Relaxed point defects in AlV3Mn4 (Im-3m)

Each is one defect in a periodic cell, named by the atoms that it adds and removes. Nearby atoms may have rearranged, and its site needn't be the most stable one. Unless it was free, the lattice is the bulk crystal's, which may come from another functional.

One V vacancy (Al8Mn32V23, net moment 33.3 μB), relaxed in r2SCAN:
63
Lattice="6.0026 6.0026 -6.0026 6.0026 6.0026 6.0026 6.0026 -6.0026 6.0026" pbc="T T T"
Al 3.001 3.001 -3.001
V 6.003 3.001 -3.001
V 6.003 5.995 -3.001
Mn 4.498 1.499 -1.498
Mn 7.507 1.499 -1.498
Mn 7.507 4.503 -1.498
Mn 10.501 4.505 -1.499
V 3.001 0 0
V 9.004 0 0
Al 12.005 0.024 0.024
V 3.006 3.001 0
V 6.003 3.001 -0.004
V 8.999 3.001 0
V 9.004 6.003 0
Al 12.005 5.978 0.024
V 9.008 9.004 0
V 12.005 9.004 0.004
Mn 4.498 -1.498 1.499
Mn 7.507 -1.498 1.499
Mn 4.513 1.489 1.489
Mn 7.492 1.489 1.489
Mn 4.513 4.514 1.489
Mn 7.492 4.514 1.489
Mn 7.507 7.5 1.499
Mn 10.501 7.502 1.498
Mn 10.539 1.559 1.559
Mn 13.471 1.559 1.559
Mn 10.539 4.444 1.559
Mn 13.471 4.444 1.559
Al 3.001 -3.001 3.001
V 6.003 -3.001 3.001
V 3.006 0 3.001
V 6.003 -0.004 3.001
V 8.999 0 3.001
Al 3.07 3.001 3.001
V 6.003 3.001 3.001
Al 8.935 3.001 3.001
V 8.999 6.003 3.001
V 12.005 6.01 3.001
Mn 10.539 1.559 4.444
Mn 13.471 1.559 4.444
Mn 10.539 4.444 4.444
Mn 13.471 4.444 4.444
Mn 7.507 -1.498 4.503
Mn 10.501 -1.499 4.505
Mn 4.513 1.489 4.514
Mn 7.492 1.489 4.514
Mn 4.513 4.514 4.514
Mn 7.492 4.514 4.514
Mn 7.507 7.5 4.503
Mn 16.503 7.5 4.503
V 6.003 -3.001 5.995
V 9.004 0 6.003
Al 12.005 0.024 5.978
V 8.999 3.001 6.003
V 12.005 3.001 6.01
Al 12.005 5.978 5.978
Mn 7.507 1.499 7.5
Mn 10.501 1.498 7.502
Mn 7.507 4.503 7.5
Mn 16.503 4.503 7.5
V 9.008 0 9.004
V 12.005 0.004 9.004

One Al vacancy (Al7Mn32V24, net moment 29.4 μB), relaxed in r2SCAN:
63
Lattice="6.0026 6.0026 -6.0026 6.0026 6.0026 6.0026 6.0026 -6.0026 6.0026" pbc="T T T"
Mn 4.566 4.566 -4.566
Al 3.001 3.001 -3.001
V 6.003 3.003 -3.003
V 6.003 6.003 -2.921
Mn 4.507 1.507 -1.507
Mn 7.498 1.507 -1.507
Mn 4.495 4.495 -1.496
Mn 7.51 4.495 -1.496
Mn 7.51 7.51 -1.496
Mn 1.437 1.437 -1.437
V 3.081 0 0
Al 6.003 0 0
V 8.924 0 0
V 3 3 0
V 6.003 3.001 0
V 9.005 3 0
Al 6.003 6.003 0
V 9.004 6.003 0
V 9.005 9.005 0
Mn 1.437 -1.437 1.437
Mn 1.437 1.437 1.437
Mn 10.568 1.437 1.437
Mn 4.507 -1.507 1.507
Mn 7.498 -1.507 1.507
Mn 4.507 1.507 1.507
Mn 7.498 1.507 1.507
Mn 4.495 4.495 1.496
Mn 7.51 4.495 1.496
Mn 10.498 4.507 1.507
Mn 7.51 7.51 1.496
Mn 10.498 7.498 1.507
V 6.003 6.003 2.921
Al 3.001 -3.001 3.001
V 6.003 -3.003 3.003
V 3 0 3
V 6.003 0 3.001
V 9.005 0 3
Al 3.001 3.001 3.001
V 6.003 3.003 3.003
Al 9.004 3.001 3.001
V 12.005 3 3
V 9.002 6.003 3.003
V 12.005 6.003 3.001
Mn 4.495 -1.496 4.495
Mn 7.51 -1.496 4.495
Mn 4.495 1.496 4.495
Mn 7.51 1.496 4.495
Mn 10.498 1.507 4.507
Mn 10.509 4.495 4.495
Mn 13.501 4.495 4.495
Mn 4.566 -4.566 4.566
Mn 4.566 4.566 4.566
Mn 7.439 4.566 4.566
V 6.003 -2.921 6.003
Al 6.003 0 6.003
V 9.004 0 6.003
V 6.003 2.921 6.003
V 9.002 3.003 6.003
V 12.005 3.001 6.003
Mn 7.51 -1.496 7.51
Mn 7.51 1.496 7.51
Mn 10.498 1.507 7.498
V 9.005 0 9.005
